Relaxed point defects in Mg5ZnN4 (Pmmn)

Each is one defect in a periodic cell, named by the atoms that it adds and removes. Nearby atoms may have rearranged, and its site needn't be the most stable one. Unless it was free, the lattice is the bulk crystal's, which may come from another functional.

One interstitial F atom (FMg40N32Zn8, charge +1), loosely relaxed in r2SCAN:
81
Lattice="0 0 10.2688 -6.7042 -7.0534 5.1344 6.7042 -7.0534 5.1344" pbc="T T T"
N -0.082 -1.812 2.875
Mg 0.075 -3.875 3.756
Mg 3.276 -3.888 3.821
Mg -1.804 -1.909 4.017
Zn 1.635 -1.755 3.989
F -3.801 -5.669 4.683
N -1.686 -3.73 5.034
N 1.636 -3.579 5.108
N -1.486 -7.072 5.163
N 1.749 -7.123 5.187
Mg -3.361 -7.361 6.223
Mg -5.104 -5.37 6.244
Mg 1.671 -5.328 6.253
Zn 4.923 -5.261 6.275
Mg -0.054 -3.221 6.359
Mg 0.058 -7.465 6.479
Mg 3.33 -7.432 6.473
Zn -1.644 -5.375 6.491
Mg -0.018 -0.378 6.468
Mg 6.429 -7.332 6.583
N -3.41 -5.338 7.445
N 3.311 -5.384 7.472
N 0.057 -5.31 7.493
N -3.397 -8.815 7.927
N 0.059 -1.821 7.936
N -0.082 -8.881 7.975
N 3.222 -8.857 7.985
Mg 2.727 -11.043 8.812
Mg -3.328 -3.912 8.934
Mg 0.135 -3.836 8.928
Mg -0.18 -10.925 8.994
Mg -3.448 -6.767 8.966
Mg 3.267 -6.753 9.024
Mg -0.056 -6.666 9.036
Mg 3.385 -3.926 8.953
Mg -1.662 -1.778 9.071
Mg -1.75 -8.806 9.151
Zn 1.541 -8.778 9.199
N -1.579 -3.484 10.203
N -1.793 -10.577 10.264
N 1.454 -10.542 10.326
N -5.072 -7.085 10.311
N -1.725 -7.084 10.278
N 1.605 -7.05 10.336
N 4.974 -7.149 10.306
N 1.729 -3.585 10.289
Zn -1.6 -5.246 11.211
Mg -5.017 -5.294 11.329
Mg 0.095 -2.898 11.403
Mg 3.312 -10.351 11.461
Mg -3.441 -10.208 11.497
Mg 1.595 -5.317 11.488
Zn 5.014 -5.33 11.456
Mg -0.136 -10.252 11.591
Mg -0.098 -7.452 11.605
Mg 3.319 -7.456 11.592
Mg -3.355 -7.316 11.767
N -3.266 -5.168 12.381
N -0.084 -12.383 12.609
N 3.317 -5.337 12.611
N -0.124 -5.479 12.712
N 3.378 -8.931 13.032
N -3.36 -8.989 13.081
N -0.029 -8.869 13.131
Mg -2.057 -5.606 14.042
Mg -0.008 -10.922 14.111
Mg -0.07 -13.771 14.203
Zn 1.748 -8.92 14.234
Mg 0.227 -6.903 14.161
Mg 3.345 -6.708 14.161
Mg -1.733 -8.774 14.311
Zn -4.91 -8.733 14.266
N -1.664 -10.609 15.415
N 1.692 -10.608 15.386
N 4.967 -7.088 15.398
N -5.339 -7.417 15.657
Mg -0.002 -10.255 16.692
Mg -3.314 -10.242 16.679
Mg 3.456 -10.237 16.67
N 0.051 -12.366 17.765
Mg 0.02 -13.801 19.322

One interstitial F atom (FMg40N32Zn8, atomic moments summing to 0.8 μB), relaxed in r2SCAN:
81
Lattice="0 0 10.2688 -6.7042 -7.0534 5.1344 6.7042 -7.0534 5.1344" pbc="T T T"
Mg 0.084 -0.462 1.274
N -0.024 -1.895 2.81
Mg 0.003 -3.885 3.813
Mg 3.355 -3.886 3.813
Mg -3.375 -3.869 3.881
Mg -1.654 -1.766 3.993
Zn 1.681 -1.808 3.997
N 1.677 -7.051 5.148
N 1.678 -3.572 5.14
N -1.669 -3.524 5.121
Mg 1.679 -5.31 6.229
Zn 5.046 -5.312 6.248
Mg -5.025 -5.294 6.347
Zn -1.689 -5.314 6.251
Mg -3.44 -7.529 6.407
Mg -0.018 -7.427 6.422
Mg 3.376 -7.428 6.421
Mg -0.012 -3.196 6.401
Mg -0.006 -0.381 6.399
N 0.017 -5.316 7.44
N 3.348 -5.317 7.442
N -3.245 -5.091 7.473
F -5.021 -6.916 7.627
N -3.323 -8.957 7.942
N -0.018 -1.793 7.926
N 0 -8.807 7.973
N 3.353 -8.808 7.972
Mg -3.439 -6.637 8.939
Mg 0.022 -10.918 9.016
Mg 0.013 -6.73 8.974
Mg 3.341 -6.731 8.977
Mg 0.003 -3.876 8.962
Mg 3.344 -3.874 8.964
Mg -3.358 -3.786 9.019
Mg -1.695 -8.818 9.128
Mg -1.652 -1.752 9.142
Zn 1.679 -8.82 9.151
N -1.696 -7.053 10.23
N 5.052 -7.057 10.232
N -1.68 -10.574 10.257
N 1.677 -10.583 10.318
N -5.023 -7.065 10.336
N 1.678 -7.053 10.275
N 1.676 -3.563 10.254
N -1.67 -3.506 10.265
Mg -5.027 -5.292 11.427
Zn -1.695 -5.305 11.405
Mg 1.677 -5.318 11.389
Mg -3.335 -10.244 11.533
Mg -3.335 -7.43 11.536
Mg -0.014 -3.251 11.55
Mg -0.044 -10.217 11.598
Mg 3.399 -10.214 11.598
Mg -0.026 -7.391 11.559
Mg 3.386 -7.388 11.56
N -0.101 -12.152 12.609
N -3.347 -5.254 12.595
N 0.003 -5.321 12.564
N 3.356 -5.324 12.561
N -3.336 -8.844 13.063
N -0.017 -8.769 13.11
N 3.369 -8.768 13.111
Mg 0.094 -13.699 14.076
Mg -3.37 -6.672 14.102
Mg 0.008 -6.718 14.102
Mg 3.338 -6.72 14.101
Mg 0.007 -10.845 14.157
Zn -5.029 -8.813 14.19
Mg -1.697 -8.807 14.276
Zn 1.676 -8.792 14.255
N -5.029 -7.015 15.303
N -1.68 -10.56 15.4
N 1.68 -10.573 15.439
N -1.7 -7.071 15.413
N 5.052 -7.068 15.409
Zn -1.649 -12.358 16.538
Mg -3.33 -10.313 16.685
Mg -0.024 -10.244 16.733
Mg 3.385 -10.245 16.734
N 0.002 -12.303 17.73
Mg 0.016 -13.72 19.236

One interstitial F atom (FMg80N64Zn16, charge -1), relaxed in r2SCAN:
161
Lattice="-13.4084 0 0 0 -14.1068 0 -6.7042 -7.0534 10.2688" pbc="T T T"
N -5.028 -14.105 0.022
N -11.731 -10.589 0.028
N -5.028 -10.596 0.01
N -11.732 -7.056 0.007
N -5.028 -7.044 0.009
N -5.028 -3.538 0.029
N -8.403 -0.04 0.014
N -1.656 -0.037 0.014
Mg -5.03 -12.353 1.138
Mg -11.735 -5.32 1.132
Mg -5.029 -5.293 1.145
Mg -11.73 -12.356 1.239
Zn -8.397 -12.366 1.161
Zn -1.662 -12.363 1.168
Zn -8.361 -5.318 1.153
Zn -1.691 -5.316 1.15
Mg -13.328 -14.568 1.288
Mg -10.139 -14.58 1.286
Mg -6.73 -14.461 1.302
Mg -3.324 -14.46 1.302
Mg -6.728 -10.251 1.287
Mg -13.437 -10.241 1.323
Mg -10.021 -10.239 1.322
Mg -3.327 -10.249 1.287
Mg -13.427 -7.406 1.292
Mg -10.036 -7.403 1.292
Mg -6.714 -7.422 1.285
Mg -3.339 -7.419 1.285
Mg -13.434 -3.261 1.285
Mg -10.028 -3.27 1.285
Mg -6.731 -3.179 1.301
Mg -3.323 -3.179 1.301
N -6.691 -12.357 2.315
N -3.367 -12.356 2.316
N -13.473 -12.151 2.339
N -9.988 -12.144 2.339
N -13.407 -5.323 2.308
N -10.058 -5.325 2.306
N -6.693 -5.286 2.33
N -3.361 -5.287 2.328
F -11.726 -14.027 2.493
N -13.439 -16.023 2.815
N -10.024 -16.032 2.812
N -6.709 -15.874 2.828
N -3.345 -15.874 2.828
N -13.419 -8.779 2.839
N -10.045 -8.777 2.839
N -6.708 -8.828 2.812
N -3.348 -8.826 2.812
Mg -6.693 -13.764 3.841
Mg -3.366 -13.763 3.842
Mg -13.305 -13.686 3.8
Mg -10.158 -13.678 3.8
Mg -6.705 -10.944 3.841
Mg -3.356 -10.943 3.842
Mg -13.392 -6.716 3.845
Mg -10.073 -6.717 3.845
Mg -6.679 -6.698 3.849
Mg -3.378 -6.699 3.848
Mg -13.408 -3.884 3.831
Mg -10.056 -3.886 3.831
Mg -13.403 -10.853 3.876
Mg -10.064 -10.848 3.875
Mg -6.691 -3.866 3.859
Mg -3.364 -3.868 3.859
Mg -15.064 -15.866 3.994
Zn -11.728 -15.926 3.985
Mg -8.4 -15.867 3.992
Zn -5.025 -15.873 3.986
Mg -15.099 -8.8 4.004
Zn -11.731 -8.793 3.992
Mg -8.365 -8.8 4.004
Zn -5.027 -8.832 3.977
N -15.089 -17.622 5.141
N -8.373 -17.622 5.142
N -15.069 -14.103 5.1
N -8.398 -14.103 5.098
N -5.029 -14.1 5.144
N -5.03 -10.605 5.137
N -15.092 -10.545 5.143
N -8.376 -10.544 5.143
N -15.091 -7.057 5.129
N -8.373 -7.056 5.129
N -11.732 -14.111 5.198
N -11.733 -10.569 5.179
N -11.731 -7.04 5.162
N -5.027 -7.048 5.153
N -11.731 -3.574 5.159
N -5.026 -3.544 5.157
Mg -5.031 -12.355 6.268
Zn -15.081 -12.342 6.281
Mg -11.734 -12.343 6.292
Zn -8.391 -12.342 6.278
Zn -15.084 -5.285 6.3
Mg -11.732 -5.3 6.291
Zn -8.376 -5.284 6.3
Mg -5.028 -5.294 6.286
Mg -16.742 -17.288 6.44
Mg -13.417 -17.287 6.418
Mg -10.043 -17.288 6.419
Mg -6.718 -17.287 6.441
Mg -16.733 -14.457 6.415
Mg -13.421 -14.461 6.4
Mg -10.044 -14.462 6.399
Mg -6.733 -14.457 6.414
Mg -16.75 -10.237 6.417
Mg -6.717 -10.237 6.416
Mg -16.738 -7.406 6.432
Mg -13.428 -7.4 6.435
Mg -10.033 -7.398 6.435
Mg -6.724 -7.406 6.431
Mg -13.431 -10.226 6.453
Mg -10.034 -10.225 6.453
N -16.767 -12.357 7.444
N -6.703 -12.357 7.443
N -13.408 -12.329 7.463
N -10.059 -12.329 7.463
N -16.763 -5.288 7.461
N -13.404 -5.308 7.468
N -10.058 -5.307 7.467
N -6.698 -5.286 7.462
N -16.753 -15.862 7.947
N -13.414 -15.869 7.939
N -10.05 -15.869 7.941
N -6.709 -15.861 7.947
N -16.747 -8.839 7.939
N -6.723 -8.838 7.937
N -13.418 -8.811 7.969
N -10.047 -8.81 7.969
Mg -16.784 -17.998 9.008
Mg -13.394 -17.991 8.978
Mg -10.071 -17.99 8.979
Mg -6.68 -17.995 9.009
Mg -16.782 -13.776 8.972
Mg -13.393 -13.765 8.968
Mg -10.073 -13.767 8.967
Mg -6.683 -13.776 8.971
Mg -16.781 -10.943 8.963
Mg -13.388 -10.936 8.997
Mg -10.078 -10.937 8.997
Mg -6.691 -10.945 8.964
Mg -16.775 -6.698 8.988
Mg -13.403 -6.718 8.996
Mg -10.064 -6.715 8.996
Mg -6.694 -6.695 8.988
Zn -18.433 -15.889 9.122
Mg -15.082 -15.88 9.122
Zn -11.733 -15.88 9.102
Mg -8.379 -15.88 9.122
Zn -18.442 -8.82 9.077
Mg -15.093 -8.831 9.141
Zn -11.729 -8.817 9.127
Mg -8.372 -8.829 9.142
N -15.073 -17.624 10.243
N -8.39 -17.623 10.245
N -15.082 -10.597 10.249
N -8.384 -10.594 10.25
N -18.438 -7.028 10.18
N -15.078 -14.131 10.253
N -8.386 -14.13 10.252
N -18.438 -10.622 10.263
